Relaxed structures from a DFT study of an O vacancy near the interface of amorphous HfO2 on amorphous In3GaZn2O8

They can include metastable forms and reference structures, such as a clean host or a free molecule. Learned potentials proposed many of the starting structures, and made any amorphous part.

A periodic cell (Ga10Hf40In30O159Zn20, charge +2), relaxed in HSE06:
259
Lattice="11 0 0 0 11 0 0 0 26.6804" pbc="T T T"
O 4.334 5.771 0.329
In 1.714 9.244 0.284
O 5.058 0.002 0.53
O 3.479 8.284 0.723
Ga 0.829 4.068 0.752
O 10.504 5.386 0.908
In 9.643 1.813 0.962
Zn 5.078 1.87 1.097
O 0.405 7.779 1.117
O 7.024 5.303 1.435
Zn 6.907 7.4 1.436
O 7.437 9.663 1.479
O 8.861 7.353 1.574
In 9.63 9.389 1.807
O 0.597 2.58 1.907
O 0.716 10.198 1.93
In 1.898 0.934 1.966
O 1.937 5.051 1.975
In 4.844 9.515 1.984
In 3.666 6.512 2.115
Zn 7.225 0.387 2.34
In 8.896 5.268 2.345
O 3.566 2.145 2.428
Ga 0.738 6.456 2.401
O 9.247 0.4 2.489
O 6.441 2.264 2.518
Zn 5.943 4.117 2.457
O 9.175 3.208 2.774
O 5.379 7.621 2.771
O 3.117 10.403 2.963
Zn 3.022 3.807 3.275
O 2.126 7.344 3.273
O 4.605 5.028 3.454
O 5.775 10.688 3.579
O 10.503 5.951 3.656
Zn 4.235 0.86 3.839
In 1.561 9.229 3.757
O 10.282 9.092 3.91
Zn 7.779 2.421 3.959
In 10.995 3.376 3.998
O 7.907 5.626 4.239
O 0.661 1.302 4.316
In 9.962 0.115 4.533
In 5.768 6.567 4.665
In 9.24 7.38 4.675
O 1.855 3.947 4.783
O 8.023 0.658 4.942
O 7.277 8.078 4.9
In 6.635 9.918 5.35
O 3.481 1.328 5.498
O 7.077 3.074 5.667
O 9.807 3.672 5.661
Ga 8.097 4.641 5.841
O 3.853 6.871 5.751
O 1.877 9.179 5.823
In 2.607 5.226 6.228
In 1.533 1.228 6.254
O 6.316 5.465 6.334
O 4.747 9.694 6.38
O 10.695 0.034 6.549
O 9.899 7.923 6.556
Ga 3.397 8.42 6.614
Zn 5.508 3.566 6.844
Ga 4.258 0.41 6.895
In 7.637 1.425 6.932
Zn 0.312 9.166 6.983
O 7.47 10.364 7.216
O 5.581 1.549 7.419
O 3.822 4.178 7.488
O 8.791 5.315 7.455
O 1.018 5.501 7.483
In 10.549 3.972 7.681
O 2.733 0.345 7.897
Ga 9.142 7.052 7.938
O 0.845 2.277 7.95
O 9.064 2.282 8.102
Zn 6.464 6.004 8.136
O 2.966 8.074 8.433
In 10.315 0.553 8.578
O 6.363 4.021 8.802
O 7.547 7.569 8.75
O 0.534 9.724 8.898
Zn 1.4 6.643 9.007
In 7.076 9.703 9.105
O 10.393 7.001 9.291
Zn 5.423 1.313 9.426
Zn 2.122 2.011 9.398
In 4.348 4.416 9.509
In 2.645 9.918 9.478
O 4.974 10.373 9.598
O 5.326 6.366 9.731
O 7.283 1.154 9.793
In 8.029 3.31 9.771
O 10.037 4.226 9.811
O 9.094 10.026 9.766
O 3.995 2.439 9.946
O 2.695 5.588 10.228
Ga 10.532 8.754 10.279
O 10.433 1.208 10.516
In 3.74 7.329 10.62
O 2.312 0.484 10.78
Ga 9.798 5.89 10.796
O 1.3 7.861 10.777
In 6.998 7.057 10.972
O 6.683 9.097 11.147
O 1.645 2.969 11.235
O 8.003 5.269 11.168
In 8.565 0.557 11.301
O 9.173 7.643 11.348
O 3.512 9.121 11.528
Ga 5.145 10.088 11.53
In 10.613 3.029 11.607
Zn 0.726 0.348 11.815
O 8.52 2.696 11.786
In 3.518 1.91 11.99
In 2.045 4.808 12.113
O 10.831 9.643 12.078
O 3.994 4.019 12.194
O 10.895 5.228 12.189
O 5.387 0.866 12.268
O 5.277 6.773 12.419
In 1.354 8.316 12.816
Zn 8.107 4.244 12.909
O 10.785 1.44 13.141
In 9.149 8.761 13.103
Ga 4.981 5.137 13.199
O 8.191 10.786 13.186
O 2.241 6.48 13.484
O 5.248 9.745 13.523
O 2.645 0.93 13.689
O 6.427 4.191 13.762
Zn 5.842 7.936 13.922
O 1.185 3.814 14.024
O 10.712 7.558 13.977
O 7.715 7.716 14.067
Hf 6.212 0.39 14.195
Zn 3.47 10.269 14.268
O 9.294 4.597 14.403
Hf 0.09 5.602 14.383
Zn 9.542 0.602 14.678
Hf 1.038 1.907 14.676
O 2.257 8.86 14.784
O 4.342 5.325 14.963
O 5.295 2.008 15.094
Hf 3.082 6.934 15.384
O 0.349 10.825 15.365
O 7.721 0.247 15.591
Zn 8.358 6.791 15.568
O 4.86 7.92 15.623
O 10.257 2.267 15.662
Hf 5.866 3.986 15.704
O 4.967 10.669 15.895
O 1.541 5.747 15.971
O 10.05 5.97 16.248
O 2.373 2.05 16.305
O 7.026 5.486 16.334
O 7.511 2.843 16.376
Hf 9.276 3.892 16.396
Hf 1.026 9.539 16.695
Hf 4.309 1.426 16.81
O 7.567 7.97 17.059
Hf 5.688 8.963 17.133
O 4.583 3.459 17.211
O 2.336 7.857 17.245
Hf 7.816 1.055 17.407
O 10.633 8.263 17.382
O 0.103 4.069 17.576
Hf 0.597 6.366 17.696
O 9.462 10.72 17.686
Hf 1.984 3.318 17.877
O 5.911 1.331 18.201
O 8.628 4.686 18.191
O 9.28 2.119 18.3
Hf 7.106 6.053 18.298
O 1.315 10.655 18.325
O 5.224 7.472 18.354
Hf 8.893 8.882 18.387
O 7.114 10.1 18.416
O 4.371 9.954 18.465
O 3.395 1.998 18.705
O 2.135 5.151 18.737
O 0.944 2.118 19.108
Hf 10.51 0.583 19.23
O 5.911 4.865 19.198
Hf 3.557 8.178 19.409
Hf 5.233 3.058 19.45
Hf 10.031 3.703 19.466
O 10.658 5.859 19.518
O 8.318 7.223 19.502
O 1.462 7.722 19.741
O 10.011 9.521 19.975
Hf 5.834 10.671 20.015
Hf 2.52 0.699 20.063
O 6.827 2.498 20.461
O 4.521 1.034 20.703
O 9.856 1.943 20.71
O 8.675 4.523 20.715
Hf 1.513 5.784 20.667
O 3.6 6.574 20.651
O 2.691 9.722 20.725
O 5.028 9.024 20.861
O 0.665 0.187 20.956
O 0.48 3.993 21.038
O 4.325 3.707 21.152
Hf 9.275 6.357 21.169
Hf 0.684 9.082 21.202
O 7.307 10.598 21.301
O 2.315 1.924 21.692
O 0.091 6.984 21.879
Hf 7.47 3.508 22.013
Hf 0.335 2.146 22.093
O 8.033 7.631 22.105
Hf 4.38 5.515 22.251
O 6.399 5.228 22.383
O 2.247 5.644 22.548
Hf 3.884 9.141 22.611
Hf 4.155 2.153 22.667
Hf 8.193 9.55 22.664
O 1.951 8.57 22.816
O 10.209 9.414 22.78
O 4.211 0.036 23.11
O 8.84 5.364 23.068
O 6.191 2.353 23.233
O 8.882 2.634 23.272
O 4.798 7.387 23.252
O 4.032 4.05 23.634
O 0.601 0.678 23.713
O 0.425 3.248 23.815
Hf 7.253 6.606 23.814
Hf 1.346 6.878 23.851
O 8.619 10.933 24.228
O 7.271 8.668 24.258
O 3.21 1.821 24.554
Hf 9.716 4.213 24.553
Hf 7.534 1.709 24.683
Hf 10.507 10.25 24.692
O 3.749 9.204 24.838
O 6.135 0.207 24.942
O 10.925 5.915 24.903
O 5.745 5.813 24.998
O 2.814 6.317 25.044
O 0.591 8.511 25.24
Hf 4.129 0.117 25.273
Hf 1.171 1.897 25.268
O 8.027 3.523 25.473
O 8.41 6.263 25.477
Hf 3.85 4.338 25.61
Hf 4.49 7.402 25.616
Hf 7.294 9.905 26.093
O 10.858 0.559 26.191
O 10.587 3.113 26.2
O 9.296 9.156 26.211
O 2.156 3.516 26.27
Zn 6.753 4.696 26.311
O 5.267 3.18 26.392
Hf 10.021 7.115 26.367
O 2.387 0.296 26.515
O 7.966 0.967 26.619
O 6.057 8.298 26.556

A periodic cell (Ga10Hf40In30O159Zn20), relaxed in HSE06:
259
Lattice="11 0 0 0 11 0 0 0 26.6804" pbc="T T T"
O 4.358 5.756 0.333
In 1.719 9.236 0.277
O 5.046 0.002 0.528
Ga 0.841 4.065 0.749
O 3.481 8.273 0.717
In 9.636 1.819 0.949
O 10.514 5.382 0.91
Zn 5.058 1.862 1.111
O 0.403 7.779 1.116
O 7.034 5.303 1.424
Zn 6.906 7.389 1.427
O 7.43 9.654 1.468
O 8.861 7.346 1.566
In 9.622 9.386 1.787
O 0.609 2.588 1.912
O 0.712 10.198 1.913
In 1.89 0.935 1.994
O 1.945 5.057 1.962
In 4.843 9.515 1.973
In 3.663 6.514 2.102
Zn 7.226 0.399 2.304
In 8.902 5.266 2.342
Zn 5.939 4.125 2.439
Ga 0.737 6.452 2.396
O 9.251 0.399 2.458
O 3.567 2.138 2.455
O 6.46 2.281 2.476
O 9.185 3.207 2.747
O 5.375 7.623 2.753
O 3.116 10.396 2.952
Zn 3.034 3.813 3.281
O 2.121 7.348 3.261
O 4.608 5.034 3.439
O 5.768 10.707 3.545
O 10.498 5.968 3.648
In 1.534 9.232 3.719
Zn 4.21 0.835 3.881
Zn 7.777 2.45 3.933
O 10.256 9.102 3.881
In 0.014 3.36 3.991
O 7.897 5.643 4.217
O 0.698 1.282 4.28
In 9.956 0.136 4.499
In 9.216 7.394 4.647
In 5.746 6.593 4.657
O 1.856 3.989 4.765
O 8.019 0.7 4.887
O 7.258 8.105 4.856
In 6.624 9.949 5.313
O 3.496 1.297 5.55
O 7.056 3.112 5.626
O 9.802 3.685 5.616
O 3.818 6.915 5.685
Ga 8.087 4.66 5.819
O 1.843 9.268 5.765
In 2.581 5.277 6.225
In 1.547 1.144 6.257
O 6.305 5.5 6.317
O 4.746 9.702 6.358
O 10.662 0.058 6.497
O 9.881 7.922 6.52
Ga 3.352 8.466 6.559
In 7.633 1.469 6.892
Zn 5.492 3.603 6.855
Zn 0.274 9.183 6.94
Ga 4.283 0.394 6.989
O 7.483 10.407 7.139
O 5.585 1.609 7.387
O 8.796 5.319 7.419
O 3.814 4.262 7.486
O 0.996 5.527 7.48
In 10.556 3.98 7.654
O 2.723 0.288 7.927
O 0.858 2.279 7.905
Ga 9.134 7.049 7.911
O 9.069 2.341 8.032
Zn 6.407 6.026 8.132
O 2.836 8.091 8.301
In 10.269 0.607 8.534
O 7.523 7.572 8.689
O 6.327 4.071 8.79
O 0.426 9.77 8.819
Zn 1.396 6.735 8.99
In 7.062 9.674 9.015
O 10.37 7.043 9.273
Zn 5.493 1.453 9.42
Zn 2.094 1.992 9.394
In 4.29 4.475 9.523
In 2.476 9.837 9.504
O 5.181 10.517 9.458
O 9.01 10.098 9.643
O 5.286 6.405 9.739
O 7.341 1.359 9.801
In 8.024 3.392 9.778
O 10.023 4.275 9.779
O 3.979 2.485 9.914
Ga 10.427 8.815 10.23
O 2.635 5.668 10.266
O 10.447 1.262 10.466
O 1.262 8.072 10.721
O 2.272 0.51 10.76
Ga 9.77 5.924 10.787
In 3.745 7.292 10.814
In 6.958 7.071 10.967
O 7.957 5.274 11.142
O 1.657 3.063 11.205
O 6.707 9.114 11.151
O 3.673 9.22 11.185
In 8.591 0.597 11.267
O 9.085 7.64 11.3
Ga 5.218 10.201 11.403
In 10.631 3.076 11.57
Zn 0.704 0.321 11.834
O 8.565 2.753 11.818
O 10.493 9.784 11.919
In 3.501 1.978 11.957
O 5.378 0.925 12.217
O 3.978 4.108 12.192
In 2.01 4.88 12.189
O 10.867 5.297 12.177
O 5.205 6.802 12.451
In 1.281 8.549 12.828
Zn 8.085 4.27 12.918
In 9.002 8.818 13.039
O 10.784 1.507 13.1
O 8.043 10.857 13.118
Ga 4.936 5.173 13.287
O 5.038 9.825 13.5
O 2.14 6.579 13.58
O 2.639 1.116 13.673
O 6.4 4.215 13.792
Zn 2.976 10.164 13.759
O 10.599 7.686 13.949
Zn 5.724 8.065 13.903
O 1.137 3.914 14.024
O 7.598 7.782 14.053
Hf 6.149 0.369 14.183
O 9.221 4.794 14.398
Hf 0.085 5.764 14.396
Zn 9.477 0.757 14.554
Hf 1.026 2.005 14.648
O 4.33 5.342 15.048
O 5.252 2.007 15.082
O 0.241 10.994 15.263
O 7.797 0.298 15.523
Zn 8.334 6.768 15.47
O 10.203 2.402 15.603
Hf 3.071 7.029 15.578
O 2.242 8.971 15.635
Hf 5.842 3.969 15.736
O 4.918 7.913 15.681
O 1.498 5.793 15.986
O 5.26 10.678 16.017
O 2.343 1.972 16.314
O 10.055 6.013 16.288
O 7.498 2.843 16.411
Hf 9.242 3.989 16.368
O 7.074 5.446 16.353
Hf 0.783 9.805 16.691
Hf 4.326 1.348 16.793
O 7.655 7.949 17.045
Hf 5.789 8.949 17.147
O 4.573 3.381 17.238
Hf 7.834 1.019 17.361
O 10.763 8.204 17.475
O 0.097 4.031 17.58
O 2.693 7.308 17.613
O 9.654 10.616 17.61
Hf 0.678 6.32 17.764
Hf 1.954 3.212 17.91
O 5.936 1.303 18.212
O 8.65 4.621 18.231
Hf 7.124 6.032 18.311
O 9.265 1.986 18.376
O 5.417 7.44 18.448
Hf 8.982 8.807 18.372
O 7.24 10.107 18.427
O 1.333 10.704 18.413
O 4.451 9.86 18.506
O 3.388 1.893 18.706
O 2.127 4.958 18.871
O 0.899 2.107 19.19
O 5.942 4.793 19.172
Hf 10.496 0.514 19.311
Hf 3.606 8.038 19.346
Hf 5.231 3 19.433
Hf 10.043 3.636 19.469
O 8.383 7.174 19.504
O 10.677 5.781 19.569
O 1.449 7.635 19.813
O 10.012 9.492 20.018
Hf 5.891 10.644 20.021
Hf 2.541 0.613 20.082
O 6.819 2.448 20.475
O 4.546 0.981 20.716
O 8.691 4.465 20.739
Hf 1.522 5.701 20.712
O 3.634 6.506 20.669
O 2.736 9.633 20.716
O 9.851 1.883 20.777
O 5.137 9.032 20.949
O 0.699 0.125 21.011
O 0.443 3.952 21.124
O 4.349 3.664 21.164
Hf 9.302 6.296 21.178
Hf 0.719 9.013 21.22
O 7.385 10.618 21.301
O 2.337 1.888 21.697
O 0.095 6.931 21.943
Hf 7.472 3.457 22.006
Hf 0.36 2.105 22.105
O 8.052 7.592 22.099
Hf 4.403 5.469 22.26
O 6.42 5.194 22.38
O 2.273 5.602 22.587
Hf 3.921 9.112 22.587
Hf 8.216 9.515 22.644
Hf 4.164 2.115 22.662
O 1.974 8.53 22.83
O 10.225 9.375 22.803
O 4.21 0.007 23.118
O 8.851 5.338 23.092
O 6.196 2.321 23.253
O 8.877 2.605 23.296
O 4.807 7.347 23.277
O 4.049 4.01 23.647
O 0.626 0.639 23.738
O 0.432 3.204 23.839
Hf 7.263 6.582 23.807
Hf 1.352 6.851 23.857
O 7.279 8.644 24.246
O 8.62 10.904 24.23
O 3.215 1.793 24.56
Hf 9.727 4.178 24.552
Hf 7.538 1.685 24.689
Hf 10.51 10.228 24.693
O 3.754 9.178 24.845
O 6.137 0.177 24.942
O 10.932 5.884 24.917
O 5.756 5.778 24.994
O 2.816 6.288 25.07
O 0.594 8.488 25.245
Hf 4.13 0.091 25.271
Hf 1.185 1.866 25.287
O 8.05 3.49 25.505
O 8.407 6.26 25.485
Hf 3.861 4.321 25.613
Hf 4.498 7.379 25.599
Hf 7.3 9.878 26.075
O 10.847 0.546 26.199
O 10.604 3.104 26.214
O 9.3 9.138 26.209
O 2.173 3.492 26.282
Zn 6.766 4.676 26.308
O 5.275 3.164 26.399
Hf 10.027 7.097 26.363
O 2.384 0.282 26.519
O 6.06 8.281 26.544
O 7.962 0.94 26.622

A periodic cell (Ga10Hf40In30O159Zn20, charge +1, net moment 1 μB), relaxed in HSE06:
259
Lattice="11 0 0 0 11 0 0 0 26.6804" pbc="T T T"
O 4.351 5.754 0.331
In 1.718 9.233 0.281
O 5.047 -0.001 0.531
Ga 0.839 4.06 0.748
O 3.482 8.271 0.72
O 10.511 5.377 0.908
In 9.643 1.811 0.954
Zn 5.06 1.865 1.099
O 0.406 7.773 1.117
O 7.028 5.301 1.428
Zn 6.909 7.392 1.429
O 7.437 9.648 1.469
O 8.865 7.345 1.573
In 9.628 9.384 1.795
O 0.6 2.581 1.908
O 0.715 10.192 1.923
In 1.891 0.93 1.981
O 1.941 5.048 1.968
In 4.841 9.511 1.977
In 3.664 6.507 2.103
Zn 7.222 0.393 2.293
In 8.898 5.264 2.34
O 3.561 2.141 2.437
Zn 5.935 4.121 2.444
Ga 0.738 6.449 2.397
O 9.246 0.397 2.472
O 6.444 2.271 2.491
O 9.176 3.205 2.76
O 5.376 7.619 2.759
O 3.115 10.395 2.961
Zn 3.025 3.806 3.283
O 2.125 7.339 3.269
O 4.603 5.029 3.447
O 5.776 10.699 3.553
O 10.502 5.953 3.652
In 1.55 9.224 3.743
Zn 4.227 0.848 3.85
Zn 7.77 2.426 3.939
O 10.271 9.098 3.895
In 10.996 3.378 3.99
O 7.902 5.644 4.221
O 0.673 1.303 4.294
In 9.957 0.129 4.513
In 5.752 6.588 4.655
In 9.226 7.39 4.654
O 1.849 3.966 4.779
O 8.022 0.683 4.92
O 7.264 8.097 4.883
In 6.632 9.943 5.327
O 3.482 1.326 5.506
O 7.063 3.098 5.637
O 9.803 3.697 5.639
O 3.835 6.9 5.726
Ga 8.087 4.656 5.82
O 1.856 9.207 5.801
In 1.534 1.226 6.248
In 2.582 5.265 6.219
O 6.3 5.483 6.312
O 4.742 9.709 6.361
O 10.68 0.066 6.52
O 9.88 7.943 6.53
Ga 3.377 8.449 6.596
Zn 5.489 3.594 6.83
Ga 4.261 0.415 6.922
In 7.625 1.46 6.915
Zn 0.284 9.193 6.957
O 7.46 10.401 7.181
O 5.57 1.594 7.392
O 8.777 5.338 7.428
O 3.802 4.219 7.472
O 1.001 5.54 7.482
In 10.542 4.001 7.664
O 2.719 0.338 7.895
O 0.845 2.306 7.926
Ga 9.117 7.075 7.912
O 9.06 2.334 8.062
Zn 6.443 6.022 8.118
O 2.924 8.099 8.39
In 10.285 0.603 8.549
O 7.517 7.591 8.71
O 6.335 4.059 8.778
O 0.471 9.767 8.857
Zn 1.379 6.708 9.003
In 7.039 9.7 9.059
O 10.354 7.046 9.272
Zn 5.434 1.401 9.41
Zn 2.089 2.046 9.404
In 4.312 4.461 9.492
In 2.559 9.916 9.478
O 5.061 10.463 9.519
O 5.309 6.39 9.716
O 9.025 10.086 9.696
O 7.29 1.3 9.783
In 8.013 3.373 9.766
O 10.02 4.278 9.79
O 3.976 2.489 9.94
O 2.666 5.64 10.245
Ga 10.451 8.809 10.238
O 10.42 1.259 10.485
In 3.745 7.34 10.649
O 1.253 7.961 10.727
O 2.272 0.53 10.758
Ga 9.77 5.934 10.787
In 6.961 7.076 10.973
O 7.969 5.288 11.147
O 6.657 9.114 11.149
O 1.636 3.05 11.221
In 8.549 0.611 11.267
O 9.103 7.665 11.319
O 3.559 9.201 11.334
Ga 5.153 10.166 11.465
In 10.608 3.085 11.578
Zn 0.696 0.365 11.819
O 8.529 2.752 11.795
In 3.493 1.965 11.979
O 10.644 9.729 11.978
O 5.359 0.904 12.249
O 3.952 4.072 12.244
In 2.018 4.886 12.157
O 10.878 5.308 12.18
O 5.215 6.799 12.42
In 1.278 8.429 12.772
Zn 8.082 4.281 12.911
O 10.761 1.515 13.11
In 9.049 8.82 13.063
O 8.081 10.829 13.118
Ga 4.939 5.18 13.261
O 5.05 9.795 13.522
O 2.176 6.6 13.571
O 2.579 1.007 13.65
O 6.4 4.225 13.779
Zn 5.755 8.021 13.893
O 1.154 3.908 14.02
O 10.641 7.673 13.975
Zn 3.102 10.16 13.978
O 7.631 7.773 14.052
Hf 6.152 0.369 14.2
O 9.242 4.747 14.393
Hf 0.08 5.725 14.404
Zn 9.48 0.737 14.568
Hf 1.012 2.003 14.657
O 4.332 5.351 15.034
O 5.254 2.008 15.072
O 0.247 10.962 15.275
O 2.279 9.006 15.398
O 7.784 0.292 15.523
Zn 8.335 6.779 15.495
Hf 3.092 6.994 15.543
O 10.219 2.377 15.618
Hf 5.856 3.971 15.723
O 4.915 7.918 15.661
O 1.507 5.785 15.981
O 5.212 10.681 15.995
O 2.358 2 16.292
O 7.074 5.447 16.347
O 10.05 6.003 16.277
O 7.503 2.836 16.392
Hf 9.243 3.974 16.38
Hf 0.832 9.757 16.665
Hf 4.332 1.369 16.804
O 7.638 7.952 17.045
Hf 5.773 8.951 17.144
O 4.587 3.401 17.226
Hf 7.841 1.02 17.367
O 10.743 8.215 17.431
O 2.605 7.471 17.534
O 0.098 4.036 17.574
O 9.639 10.629 17.6
Hf 0.667 6.335 17.755
Hf 1.964 3.238 17.896
O 5.944 1.312 18.204
O 8.643 4.631 18.225
Hf 7.119 6.04 18.31
O 9.272 2.007 18.355
O 5.372 7.441 18.416
Hf 8.973 8.823 18.366
O 7.227 10.108 18.416
O 1.349 10.694 18.358
O 4.44 9.883 18.489
O 3.397 1.917 18.696
O 2.135 5.011 18.824
O 0.919 2.103 19.159
O 5.939 4.812 19.182
Hf 10.512 0.526 19.281
Hf 3.579 8.071 19.343
Hf 5.242 3.013 19.44
Hf 10.044 3.646 19.47
O 8.374 7.186 19.497
O 10.674 5.792 19.554
O 1.442 7.647 19.791
O 10.022 9.5 19.992
Hf 5.885 10.644 20.02
Hf 2.547 0.629 20.07
O 6.827 2.462 20.475
O 4.547 0.989 20.706
O 8.695 4.471 20.735
Hf 1.522 5.716 20.701
O 3.623 6.522 20.652
O 2.728 9.643 20.699
O 9.864 1.889 20.753
O 5.115 9.028 20.921
O 0.702 0.131 20.983
O 0.463 3.951 21.094
O 4.342 3.67 21.155
Hf 9.297 6.306 21.176
Hf 0.714 9.024 21.214
O 7.376 10.61 21.296
O 2.339 1.886 21.689
O 0.095 6.936 21.926
Hf 7.476 3.47 22.015
Hf 0.363 2.106 22.1
O 8.05 7.598 22.098
Hf 4.398 5.479 22.249
O 6.416 5.2 22.377
O 2.271 5.612 22.574
Hf 3.918 9.113 22.587
Hf 8.213 9.52 22.65
Hf 4.167 2.12 22.663
O 1.973 8.537 22.819
O 10.224 9.382 22.791
O 4.215 0.009 23.112
O 8.847 5.337 23.084
O 6.198 2.325 23.248
O 8.882 2.606 23.292
O 4.808 7.351 23.265
O 4.048 4.018 23.637
O 0.624 0.643 23.728
O 0.434 3.209 23.828
Hf 7.261 6.584 23.808
Hf 1.353 6.856 23.855
O 7.278 8.645 24.248
O 8.622 10.905 24.233
O 3.217 1.795 24.556
Hf 9.728 4.18 24.551
Hf 7.539 1.687 24.69
Hf 10.513 10.229 24.692
O 3.757 9.178 24.839
O 6.139 0.179 24.945
O 10.932 5.888 24.91
O 5.755 5.783 24.994
O 2.818 6.291 25.061
O 0.598 8.489 25.242
Hf 4.132 0.091 25.269
Hf 1.185 1.87 25.279
O 8.047 3.495 25.497
O 8.409 6.259 25.482
Hf 3.86 4.32 25.607
Hf 4.497 7.38 25.603
Hf 7.303 9.876 26.077
O 10.853 0.544 26.195
O 10.603 3.1 26.207
O 9.304 9.137 26.209
O 2.171 3.493 26.277
Zn 6.765 4.679 26.308
O 5.277 3.164 26.389
Hf 10.027 7.096 26.363
O 2.386 0.28 26.515
O 6.061 8.281 26.546
O 7.964 0.943 26.627
